Relaxed structures: amorphous SiO2/HfO2 with an oxide layer of 75% Bi and 25% Ge

Each slab has the added oxide between SiO2 below and HfO2 above. Learned potentials melted, quenched and relaxed it. DFT then relaxed only its middle, for up to 12 steps.

A slab (Bi6Ge2Hf24O109Si24), relaxed in r2SCAN:
165
Lattice="10.5 0 0 0 10.5 0 0 0 30" pbc="T T F"
O 0.204 5.249 5.469
O 2.096 7.242 5.603
O 9.776 2.42 5.724
O 10 7.893 5.825
O 7.37 8.236 5.808
O 7.091 1.838 5.87
O 4.869 7.239 5.939
O 8.949 10.359 5.933
Si 0.604 6.722 6.09
Si 10.411 3.842 6.306
Si 8.625 1.405 6.356
Si 3.409 7.758 6.447
Si 8.78 8.806 6.406
O 4.255 3.054 6.474
O 3.461 9.398 6.472
Si 6.324 7.329 6.66
Si 5.748 2.313 6.757
O 7.015 5.874 6.849
O 1.421 3.504 6.889
O 9.135 4.276 7.219
O 5.224 0.851 7.278
Si 2.862 2.906 7.396
Si 3.783 0.12 7.503
O 2.651 1.291 7.465
O 6.499 3.457 7.629
Si 7.624 4.631 7.673
O 0.657 6.54 7.707
O 3.221 7.095 7.925
O 8.755 1.414 7.999
O 6.136 8.044 8.124
O 8.639 8.682 8.055
Si 1.826 6.92 8.749
O 3.176 3.6 8.854
Si 7.291 8.768 9.014
O 3.758 9.966 8.964
O 7.843 4.937 9.237
O 7.026 10.352 9.262
Si 7.905 1.218 9.385
O 1.504 8.372 9.385
O 6.972 2.473 9.904
O 2.416 5.831 9.852
O 5.205 4.657 10.008
Si 2.593 9.451 9.979
Si 3.544 4.617 10.066
Si 6.752 4.101 10.205
O 1.702 0.27 10.328
O 9.03 1.018 10.524
O 7.363 8.118 10.454
O 3.281 8.746 11.242
O 1.298 2.626 11.611
O 3.29 4.219 11.649
Bi 5.598 8.882 11.591
Si 1.471 1.021 11.723
O 7.117 4.249 11.786
Si 9.145 1.026 12.124
O 5.587 6.929 12.247
O 0.125 0.457 12.458
Si 2.098 3.63 12.631
O 2.698 0.627 12.691
O 8.985 2.53 12.693
O 8.071 0.047 12.79
Bi 1.627 8.251 12.945
Si 8.121 3.861 12.994
O 1.185 4.886 13.116
O 9.095 5.107 13.265
O 5.724 9.771 13.602
Bi 4.868 5.867 13.77
O 2.628 2.85 13.943
O 3.163 7.145 13.927
Si 10.476 5.52 14.017
Si 7.189 10.168 14.097
O 0.128 7.122 14.162
O 7.244 3.557 14.336
Ge 2.547 1.026 14.436
O 2.01 9.536 14.545
O 7.831 8.831 14.793
O 7.201 0.963 15.118
O 5.714 7.108 15.324
O 3.948 0.757 15.415
O 1.161 1.396 15.574
Si 7.216 2.555 15.625
O 10.404 5.028 15.556
Si 6.891 8.065 15.911
Bi 3.518 8.305 15.863
O 5.834 2.616 16.446
O 9.868 9.818 16.573
O 8.398 2.806 16.701
O 7.942 7.092 16.716
Bi 10.103 7.711 16.651
O 6.203 9.351 16.698
Ge 0.849 0.197 16.825
Hf 5.291 0.721 16.846
O 2.604 6.632 16.784
Bi 0.134 3.618 17.016
O 2.179 9.602 17.069
O 4.044 0.662 18.394
O 9.256 4.569 18.443
O 1.085 0.842 18.494
O 6.551 1.029 18.606
O 1.336 4.786 18.551
O 9.124 8.087 18.681
O 3.8 8.182 18.738
O 9.002 1.034 18.796
O 6.668 4.571 18.773
Hf 2.507 6.465 18.765
O 1.223 8.059 18.819
Hf 7.892 2.804 18.904
O 6.641 8.017 18.916
Hf 7.822 6.31 19.021
Hf 2.632 9.81 19.121
Hf 7.902 9.812 19.138
O 4.148 6.038 19.931
O 4.195 2.845 20.114
Hf 5.162 1.108 20.214
Hf 0.15 4.528 20.246
Hf 5.187 8.026 20.25
Hf 10.475 1.146 20.264
O 9.298 2.928 20.342
Hf 5.313 4.43 20.305
Hf 10.424 8.021 20.337
O 9.307 6.246 20.409
O 9.314 9.782 20.554
O 4.091 9.855 20.592
O 6.685 2.711 20.667
O 1.236 2.786 20.727
O 1.377 6.308 20.711
O 6.605 6.293 20.738
O 6.619 9.848 20.689
O 1.339 9.876 20.72
O 0.207 1.051 22.378
O 5.455 1.05 22.38
O 0.206 4.55 22.376
O 5.455 4.551 22.381
O 5.456 8.049 22.377
O 0.205 8.056 22.378
O 7.984 1.048 22.578
O 2.735 1.055 22.573
O 7.982 4.547 22.575
O 2.734 4.553 22.575
O 2.733 8.056 22.57
O 7.983 8.052 22.576
Hf 1.62 2.804 22.861
Hf 6.869 2.797 22.864
Hf 1.62 6.305 22.858
Hf 6.87 6.299 22.863
Hf 1.617 9.805 22.859
Hf 6.869 9.8 22.864
Hf 9.457 1.049 23.966
Hf 4.203 1.051 23.964
Hf 9.457 4.549 23.962
Hf 4.206 4.552 23.966
Hf 4.203 8.053 23.961
Hf 9.456 8.052 23.964
O 0.251 2.803 24.334
O 5.5 2.8 24.338
O 0.252 6.304 24.331
O 5.502 6.304 24.337
O 0.247 9.805 24.334
O 5.494 9.8 24.332
O 3.058 2.804 24.39
O 8.31 2.8 24.392
O 3.06 6.305 24.385
O 8.312 6.299 24.387
O 3.053 9.804 24.389
O 8.305 9.801 24.397

A slab (Bi6Ge2Hf24O109Si24), relaxed in r2SCAN:
165
Lattice="10.5 0 0 0 10.5 0 0 0 30" pbc="T T F"
O 7.592 0.254 5.489
O 5.003 0.852 5.48
O 8.409 8.034 5.495
O 10.147 10.115 5.715
O 2.281 0.068 5.766
O 4.732 4.597 5.93
O 7.334 5.437 5.867
O 6.743 2.852 6.035
Si 8.635 9.6 6.017
Si 6.46 1.243 6.15
O 3.147 2.494 6.233
O 2.041 4.934 6.203
Si 3.574 0.929 6.278
O 9.927 5.965 6.3
Si 8.407 6.592 6.325
Si 6.264 4.363 6.485
Si 3.355 4.049 6.618
Si 0.918 10.482 6.664
Si 0.693 5.272 7.071
O 0.814 1.424 7.387
O 8.428 9.501 7.626
O 6.341 0.931 7.742
O 0.218 3.897 7.736
O 3.861 0.274 7.754
O 7.872 6.981 7.817
O 5.873 8.886 7.933
O 0.94 9.397 7.868
O 6.105 4.55 8.117
O 3.555 4.084 8.244
O 1.153 6.205 8.299
Si 7.405 8.448 8.322
Si 5.293 10.36 8.395
Si 0.314 2.493 8.477
O 9.287 2.164 8.87
Si 4.897 4.13 9.157
Si 1.384 9.08 9.346
O 2.643 8.001 9.432
O 1.371 2.481 9.713
Si 1.467 6.847 9.726
O 4.539 5.601 9.78
O 7.661 8.443 9.927
O 0.302 8.003 9.974
O 5.21 10.486 9.987
O 5.062 2.962 10.206
O 1.674 10.31 10.298
Si 8.815 2.63 10.417
O 7.784 3.887 10.538
O 8.207 1.305 11.159
O 1.785 6.198 11.174
O 6.785 6.188 11.2
Si 1.202 2.701 11.327
Si 7.188 7.743 11.291
O 10.108 3.058 11.369
Bi 4.302 6.469 11.544
Si 5.16 10.012 11.511
O 5.706 8.479 11.573
Si 6.933 4.494 11.848
O 2.292 3.714 11.937
Si 2.017 10.32 11.882
O 3.64 10.126 12.063
O 1.517 1.322 12.24
Bi 4.264 2.755 12.29
O 5.272 4.711 12.37
O 6.112 0.382 12.473
Si 7.367 1.433 12.545
O 6.675 2.89 12.574
O 8.135 8.104 12.556
O 1.283 9.184 12.759
O 8.008 4.968 12.957
Bi 1.209 7.081 13.139
O 8.203 1.256 13.904
O 3.131 7.006 13.894
O 6.237 7.326 14.209
Si 7.777 7.813 14.152
O 9.834 4.135 14.499
Si 8.492 5.07 14.455
O 4.422 2.939 14.586
O 8.844 6.657 14.652
Bi 9.558 0.047 14.882
O 8.097 9.114 15.031
Bi 4.697 6.483 15.356
O 7.341 4.756 15.563
O 1.691 2.876 15.707
O 1.077 5.701 15.843
Ge 0.423 4.061 15.852
Ge 3.434 2.681 15.953
O 9.146 0.731 16.804
O 3.728 1.143 16.768
Bi 6.545 3.302 16.78
O 5.094 7.809 16.938
O 4.268 3.869 17.035
O 9.858 3.734 17.163
Si 1.082 6.638 17.186
O 2.496 7.347 17.266
O 10.347 7.689 17.301
O 6.218 4.673 18.461
O 0.835 5.586 18.454
Hf 4.039 7.919 18.537
Hf 8.993 0.74 18.709
Hf 3.704 0.782 18.694
O 7.955 2.6 18.68
O 7.92 9.359 18.714
O 2.617 9.537 18.67
O 2.686 2.628 18.809
O 8.548 5.998 18.951
Hf 9.372 7.91 19.01
Hf 4.25 4.082 19.14
Hf 9.564 4.193 19.058
O 3.523 5.942 19.125
O 5.188 2.093 19.309
O 5.067 9.844 19.264
O 10.33 2.109 19.471
O 10.316 9.865 19.47
O 5.697 7.446 19.848
Hf 6.872 5.851 20.198
Hf 1.788 5.965 20.276
O 0.417 7.542 20.261
Hf 1.54 9.327 20.331
Hf 6.684 9.257 20.272
Hf 1.498 2.605 20.391
Hf 6.787 2.644 20.362
O 0.413 4.366 20.546
O 7.685 0.715 20.643
O 2.538 0.727 20.705
O 2.885 4.167 20.831
O 8.172 4.165 20.78
O 5.565 4.304 20.764
O 8.057 7.722 20.814
O 2.867 7.783 20.786
O 1.645 2.462 22.441
O 1.643 5.966 22.446
O 1.641 9.458 22.441
O 6.894 2.466 22.452
O 6.89 5.968 22.458
O 6.888 9.461 22.454
O 4.174 2.462 22.642
O 9.421 2.464 22.647
O 4.173 5.962 22.639
O 9.419 5.963 22.646
O 4.17 9.459 22.648
O 9.417 9.459 22.65
Hf 3.061 0.71 22.925
Hf 8.309 0.711 22.936
Hf 3.059 4.211 22.924
Hf 8.307 4.212 22.939
Hf 3.056 7.71 22.927
Hf 8.303 7.712 22.941
Hf 0.399 2.46 24.03
Hf 5.644 2.46 24.036
Hf 0.394 5.96 24.032
Hf 5.638 5.961 24.039
Hf 0.397 9.458 24.031
Hf 5.642 9.459 24.039
O 1.692 0.708 24.395
O 6.939 0.713 24.407
O 1.692 4.207 24.398
O 6.938 4.208 24.413
O 1.692 7.713 24.405
O 6.939 7.715 24.419
O 4.497 0.712 24.459
O 9.752 0.712 24.459
O 4.495 4.214 24.456
O 9.751 4.214 24.461
O 4.495 7.708 24.459
O 9.75 7.708 24.463

A slab (Bi6Ge2Hf24O109Si24), relaxed in r2SCAN:
165
Lattice="10.5 0 0 0 10.5 0 0 0 30" pbc="T T F"
O 1.678 7.81 5.431
O 2.26 10.498 5.663
O 1.025 2.388 5.873
O 1.518 5.007 5.928
O 9.948 6.637 5.896
O 4.038 8.484 6.083
O 7.526 5.428 6.202
Si 1.042 6.544 6.212
Si 2.509 8.99 6.189
Si 2.102 1.363 6.538
O 3.497 2.172 6.528
O 5.747 3.474 6.603
Si 0.705 3.779 6.648
O 9.637 4.157 6.621
O 5.216 6.1 6.563
O 5.687 0.768 6.688
Si 9.001 5.64 6.75
Si 6.244 4.941 7.049
Si 4.978 2.168 7.143
Si 4.938 7.596 7.091
O 6.199 8.6 7.363
O 2.074 9.091 7.741
O 1.365 6.654 7.811
Si 6.011 10.142 7.83
O 1.629 1.094 8.087
O 8.922 6.267 8.242
O 0.963 3.523 8.25
O 7.383 0.137 8.498
O 9.574 1.588 8.547
O 4.189 7.248 8.459
O 6.573 4.87 8.656
Si 1.471 7.997 8.736
O 4.911 2.234 8.786
Si 0.591 2.062 8.89
O 4.709 10.22 8.855
O 10.448 8.305 9.163
Si 8.236 1.189 9.366
O 7.479 2.61 9.479
Si 9.445 7.088 9.523
Si 4.627 1.005 9.849
Si 6.912 4.02 9.976
Si 3.81 7.136 10.012
O 2.348 7.843 10.088
O 10.294 6.035 10.432
O 3.189 0.857 10.541
O 0.841 1.973 10.477
O 3.664 5.635 10.54
O 8.312 7.74 10.497
O 8.034 4.819 10.789
O 8.27 0.629 10.921
O 5.589 3.905 10.879
O 5.717 1.084 11.042
O 4.909 7.839 10.951
Si 2.234 1.892 11.331
O 2.993 3.297 11.257
Si 4.152 4.377 11.41
Si 9.405 5.226 11.521
Si 7.06 1.169 11.951
Si 8.406 7.853 12.134
O 10.244 4.06 12.171
O 7.584 2.599 12.485
Si 5.288 8.137 12.479
O 8.97 6.363 12.648
O 6.885 8.019 12.683
O 1.88 1.401 12.806
O 9.346 8.938 12.796
O 4.705 9.584 12.829
O 4.317 4.623 12.997
Bi 9.586 2.412 13.24
Bi 1.004 9.173 13.337
O 6.783 0.372 13.362
O 4.646 7.122 13.58
O 1.519 5.522 14.026
Si 5.327 10.491 14.044
Si 4.882 5.607 14.131
O 0.278 0.325 14.506
O 4.438 1.248 14.477
O 6.435 5.402 14.51
O 2.738 9.65 14.65
Hf 2.416 1.188 14.809
O 9.143 3.766 14.817
Bi 10.204 6.05 14.988
O 0.403 8.227 15.261
O 2.269 3.097 15.383
Ge 2.332 4.8 15.408
O 5.553 9.512 15.365
O 3.989 5.419 15.491
Bi 7.299 4.01 15.836
Bi 7.154 8.081 15.838
Hf 10.414 9.869 16.305
Bi 3.663 8.471 16.434
O 8.504 9.522 16.529
O 1.676 0.605 16.607
O 1.309 5.618 16.628
O 8.354 5.654 16.612
O 5.514 7.329 17.075
O 0.552 9.419 18.171
O 3.565 9.71 18.323
O 10.453 1.604 18.436
O 3.393 4.619 18.447
O 6.662 4.613 18.356
O 3.162 7.084 18.361
O 3.542 1.702 18.472
O 6.315 10.317 18.452
Hf 1.674 0.706 18.643
O 10.294 4.467 18.581
Hf 8.604 5.745 18.639
Hf 4.991 5.973 18.68
Hf 1.476 5.824 18.811
O 10.171 7.005 18.762
O 7.484 7.374 18.905
Ge 4.861 0.608 19.025
Hf 10.302 2.963 19.888
Hf 10.465 8.639 19.934
Hf 6.782 8.912 19.875
O 5.309 2.119 19.997
O 8.424 2.266 20.014
Hf 3.396 3.293 19.961
O 5.096 7.49 20.019
Hf 3.283 8.446 19.994
Hf 6.878 3.401 20.063
O 1.709 2.143 20.17
O 1.584 7.353 20.276
O 1.687 4.651 20.428
O 5.048 4.726 20.445
O 8.639 9.549 20.377
O 1.626 9.926 20.39
O 8.391 4.88 20.46
O 4.86 10.005 20.485
O 3.317 3.522 22.103
O 6.819 3.522 22.104
O 10.32 3.524 22.106
O 3.319 8.772 22.091
O 6.816 8.775 22.092
O 10.319 8.778 22.09
O 3.318 0.798 22.286
O 6.818 0.799 22.29
O 10.318 0.803 22.288
O 3.319 6.046 22.297
O 6.82 6.047 22.296
O 10.319 6.049 22.286
Hf 1.568 4.932 22.587
Hf 5.069 4.932 22.588
Hf 8.569 4.931 22.588
Hf 1.568 10.184 22.574
Hf 5.067 10.183 22.572
Hf 8.568 10.185 22.573
Hf 3.318 2.264 23.682
Hf 6.818 2.264 23.684
Hf 10.319 2.265 23.686
Hf 3.319 7.521 23.679
Hf 6.82 7.521 23.678
Hf 10.319 7.519 23.673
O 1.567 8.81 24.044
O 5.066 8.811 24.046
O 8.565 8.811 24.042
O 1.568 1.115 24.105
O 5.067 1.116 24.102
O 8.568 1.116 24.106
O 1.57 3.558 24.059
O 5.067 3.558 24.057
O 8.567 3.557 24.06
O 1.564 6.37 24.108
O 5.069 6.371 24.111
O 8.572 6.372 24.108

A slab (Bi6Ge2Hf24O109Si24), relaxed in r2SCAN:
165
Lattice="10.5 0 0 0 10.5 0 0 0 30" pbc="T T F"
O 5.72 2.302 5.444
O 0.426 2.668 5.378
O 3.056 2.138 5.501
O 8.345 2.953 5.531
O 6.562 4.777 6.009
Si 6.883 3.196 6.139
Si 9.728 3.36 6.239
Si 4.426 1.811 6.292
Si 1.737 2.535 6.334
O 4.343 6.039 6.333
O 10.031 4.957 6.364
O 3.531 8.483 6.412
O 1.696 6.511 6.512
O 4.562 0.267 6.668
Si 3.181 6.99 6.914
O 1.871 3.975 7.103
Si 5.746 5.693 7.058
Si 0.891 5.282 7.204
O 1.403 1.349 7.41
O 6.633 6.939 7.546
Si 4.098 9.515 7.535
O 4.299 2.592 7.715
O 6.863 2.815 7.734
O 9.836 2.84 7.793
O 9.449 0.381 8.268
Si 0.095 1.511 8.366
O 5.412 4.876 8.419
O 5.341 8.984 8.424
Si 5.512 3.273 8.534
O 3.284 7.019 8.548
O 7.892 8.933 8.596
O 0.522 5.616 8.743
O 2.936 9.624 8.686
Si 6.588 8.017 8.75
Si 8.572 10.139 9.382
Si 2.718 8.207 9.536
O 1.142 7.902 9.781
O 0.719 1.658 9.857
O 7.462 0.559 10.145
O 5.614 2.943 10.07
Si 0.435 6.476 10.101
O 6.464 7.367 10.218
O 9.607 9.668 10.518
O 9.525 6.822 10.845
O 3.407 8.028 10.972
O 3.149 1.109 11.193
Si 1.572 1.602 11.238
O 1.075 5.543 11.221
Si 6.092 3.564 11.495
O 6.48 5.109 11.568
Si 7.229 1.014 11.691
Si 6.43 6.737 11.711
O 1.768 3.122 11.752
O 7.377 2.627 11.883
O 3.401 5.47 12.046
Si 9.849 10.078 12.048
O 5.687 0.647 12.143
O 0.647 0.571 12.169
Si 1.996 4.666 12.193
Si 4.298 1.539 12.298
Si 3.57 7.101 12.335
O 4.825 3.092 12.381
Si 9.309 7.147 12.435
O 8.447 0.311 12.557
O 5.178 7.217 12.585
O 7.702 7.266 12.574
O 9.971 8.633 12.832
O 9.786 6.034 13.512
O 2.586 7.605 13.478
O 3.508 1.522 13.693
O 1.537 4.701 13.732
Si 0.201 5.067 14.571
Ge 3.1 0.537 15.04
O 4.326 9.82 14.961
O 1.38 0.281 15.193
O 9.978 3.764 15.16
Bi 1.389 8.072 15.303
O 4.55 6.862 15.675
Bi 8.081 9.929 15.65
O 0.552 6.096 15.783
O 9.449 8.341 16.052
Bi 8.308 6.578 16.25
O 6.858 8.098 16.163
Bi 0.528 1.978 16.405
O 3.323 1.543 16.489
Hf 4.872 8.681 16.48
Ge 4.565 5.595 16.804
O 9.528 0.494 16.868
O 6.186 4.912 16.935
O 2.85 8.584 16.881
O 6.27 10.489 16.934
Bi 5.287 2.147 16.982
O 3.132 4.658 17.011
O 8.266 6.319 18.497
O 0.913 1.144 18.552
O 4.559 6.179 18.588
O 4.95 8.825 18.613
O 4.816 1.063 18.726
Bi 2.683 10.18 18.697
O 4.836 3.569 18.785
O 0.978 3.742 18.788
O 1.028 6.234 18.812
O 0.806 9.009 18.829
O 8.103 9.057 18.797
O 7.991 1.097 18.861
O 8.162 3.815 18.884
Hf 2.671 5.027 19.014
Hf 9.738 10.393 19.019
Hf 6.448 4.963 19.059
Hf 9.869 5.052 19.24
Hf 6.434 10.314 19.159
Hf 1.102 2.366 20.315
Hf 4.604 7.633 20.268
Hf 1.078 7.677 20.311
Hf 8.124 7.72 20.304
O 2.816 1.294 20.438
Hf 4.584 2.335 20.396
Hf 8.069 2.398 20.389
O 2.887 6.515 20.445
O 6.393 6.518 20.364
O 9.858 1.268 20.552
O 9.787 6.513 20.615
O 6.32 1.239 20.712
O 2.848 3.811 20.697
O 2.887 8.985 20.662
O 6.368 3.809 20.794
O 9.865 3.804 20.828
O 6.346 9.017 20.793
O 9.767 9.063 20.791
O 1.091 7.906 22.445
O 4.593 7.907 22.445
O 8.097 7.901 22.447
O 1.092 2.655 22.455
O 4.594 2.655 22.452
O 8.102 2.652 22.456
O 1.09 5.18 22.647
O 4.591 5.179 22.649
O 8.094 5.179 22.648
O 1.091 10.433 22.639
O 4.596 10.433 22.641
O 8.095 10.43 22.637
Hf 2.839 4.065 22.938
Hf 6.342 4.067 22.939
Hf 9.842 4.062 22.942
Hf 2.842 9.318 22.925
Hf 6.344 9.316 22.929
Hf 9.843 9.312 22.925
Hf 1.092 1.397 24.035
Hf 4.595 1.401 24.034
Hf 8.095 1.395 24.035
Hf 1.091 6.654 24.031
Hf 4.59 6.655 24.032
Hf 8.093 6.652 24.034
O 2.844 2.692 24.409
O 6.342 2.693 24.409
O 9.843 2.689 24.417
O 2.839 7.946 24.398
O 6.339 7.947 24.404
O 9.842 7.944 24.403
O 9.841 0.246 24.455
O 2.842 0.251 24.454
O 6.347 0.251 24.457
O 2.839 5.505 24.462
O 6.342 5.507 24.461
O 9.84 5.503 24.465

A slab (Bi6Ge2Hf24O109Si24), relaxed in r2SCAN:
165
Lattice="10.5 0 0 0 10.5 0 0 0 30" pbc="T T F"
O 8.34 2.939 5.376
O 9.342 5.638 5.615
O 2.795 9.296 5.806
O 0.24 7.899 5.939
O 4.373 0.968 5.964
O 0.444 3.66 5.974
Si 9.357 4.074 6.062
O 2.63 5.498 6.08
O 7.881 7.636 6.336
O 5.598 9.187 6.386
O 5.832 3.13 6.504
Si 9.432 7.019 6.483
Si 4.148 9.952 6.511
O 2.979 3.093 6.581
Si 1.805 4.212 6.706
O 5.072 6.774 6.673
Si 1.552 8.604 6.679
Si 4.413 2.364 6.812
Si 7.42 2.819 6.784
Si 6.339 7.835 6.95
Si 3.541 6.37 7.128
O 8.438 3.956 7.46
O 2.469 7.542 7.543
O 0.802 9.751 7.542
O 7.462 1.465 7.717
O 9.897 6.681 8.023
O 3.784 10.035 8.104
O 1.189 4.68 8.162
O 4.423 2.023 8.4
O 3.766 5.393 8.403
O 6.7 7.83 8.528
Si 0.62 0.262 8.782
O 9.77 1.144 8.768
O 1.883 1.278 8.782
Si 3.447 0.871 8.965
Si 0.252 5.694 9.024
Si 8.202 1.289 9.172
O 6.08 4.334 9.562
Si 4.657 5.14 9.738
O 9.611 4.932 9.865
O 7.461 0.166 10.101
O 7.944 2.591 10.101
O 1.205 6.439 10.096
Si 6.46 7.506 10.09
O 0.838 9.98 10.217
O 5.145 6.583 10.296
O 3.959 0.596 10.409
O 7.878 6.899 10.535
Si 6.923 3.623 10.78
O 3.793 4.316 10.838
Si 8.804 5.702 11.038
O 6.177 8.735 11.074
Si 6.775 10.154 11.526
O 7.835 4.608 11.703
Si 1.002 6.631 11.701
Si 1.219 9.709 11.79
O 5.835 3.094 11.854
Si 3.915 0.674 11.99
O 9.94 6.276 12.02
O 1.359 8.136 12.035
Si 4.312 3.562 12.204
O 5.472 0.305 12.335
O 2.639 10.273 12.374
O 3.56 2.158 12.531
O 1.864 5.652 12.625
O 7.915 10.194 12.65
O 0.016 10.29 12.678
O 4.038 4.515 13.468
Si 9.235 9.756 13.514
O 9.236 8.191 13.831
Si 2.715 5.358 14.017
O 9.923 2.449 14.257
Bi 10.113 4.504 14.345
O 3.166 6.641 14.812
O 6.522 3.161 14.903
O 1.708 4.379 14.88
O 9.199 10.469 14.985
O 7.718 5.949 15.282
Bi 6.377 1.134 15.387
Bi 5.323 7.004 15.469
Ge 9.577 1.544 15.709
O 6.878 8.685 15.703
Bi 8.658 7.771 15.851
O 2.724 10.453 16.108
Hf 7.328 4.238 16.341
O 9.49 4.35 16.337
Bi 2.642 2.051 16.368
O 8.059 1.855 16.554
O 0.408 1.571 16.817
O 5.042 1.664 16.937
O 5.615 5.298 16.863
O 4.61 8.408 16.952
Ge 3.077 9.229 17.279
O 1.808 8.077 17.688
Bi 0.446 5.07 18.06
O 2.103 2.731 18.331
O 7.277 3.903 18.362
O 9.825 6.885 18.699
O 6.927 6.95 18.662
O 4.003 10.126 18.669
O 6.619 10.269 18.715
O 9.495 10.32 18.739
O 1.501 10.394 18.798
Hf 5.459 1.46 18.941
O 9.941 3.416 18.907
O 4.335 6.8 18.931
O 4.622 3.382 18.978
Hf 5.659 5.183 18.992
Hf 0.3 8.712 19.033
Hf 0.332 1.554 19.05
Hf 5.622 8.503 19.089
O 1.884 5.12 19.828
O 7.053 1.791 20.142
Hf 2.998 3.357 20.201
Hf 8.309 3.525 20.205
Hf 8.1 10.4 20.224
Hf 8.285 6.835 20.259
Hf 2.985 6.776 20.353
O 1.751 8.445 20.429
Hf 2.813 10.34 20.366
O 6.997 5.149 20.53
O 7.058 8.604 20.548
O 4.268 1.426 20.623
O 1.731 1.682 20.58
O 9.507 1.577 20.686
O 4.306 8.64 20.745
O 9.562 8.611 20.706
O 4.24 5.087 20.795
O 9.497 5.169 20.771
O 3.13 3.354 22.395
O 8.382 3.354 22.385
O 3.132 6.853 22.396
O 8.383 6.853 22.385
O 3.13 10.356 22.396
O 8.381 10.355 22.386
O 5.656 3.349 22.59
O 0.409 3.351 22.586
O 5.657 6.849 22.589
O 0.41 6.851 22.584
O 0.408 10.349 22.587
O 5.656 10.35 22.59
Hf 4.543 1.6 22.882
Hf 9.795 1.6 22.87
Hf 4.543 5.099 22.882
Hf 9.795 5.1 22.87
Hf 4.545 8.599 22.881
Hf 9.796 8.599 22.87
Hf 1.878 3.349 23.978
Hf 7.132 3.349 23.972
Hf 1.878 6.849 23.977
Hf 7.132 6.848 23.971
Hf 1.878 10.349 23.978
Hf 7.132 10.348 23.972
O 8.425 1.602 24.343
O 8.425 5.101 24.341
O 8.424 8.601 24.34
O 0.732 1.6 24.398
O 3.173 1.603 24.355
O 5.986 1.599 24.403
O 0.731 5.101 24.4
O 3.172 5.1 24.354
O 5.985 5.099 24.403
O 0.731 8.598 24.4
O 3.173 8.602 24.352
O 5.985 8.598 24.403
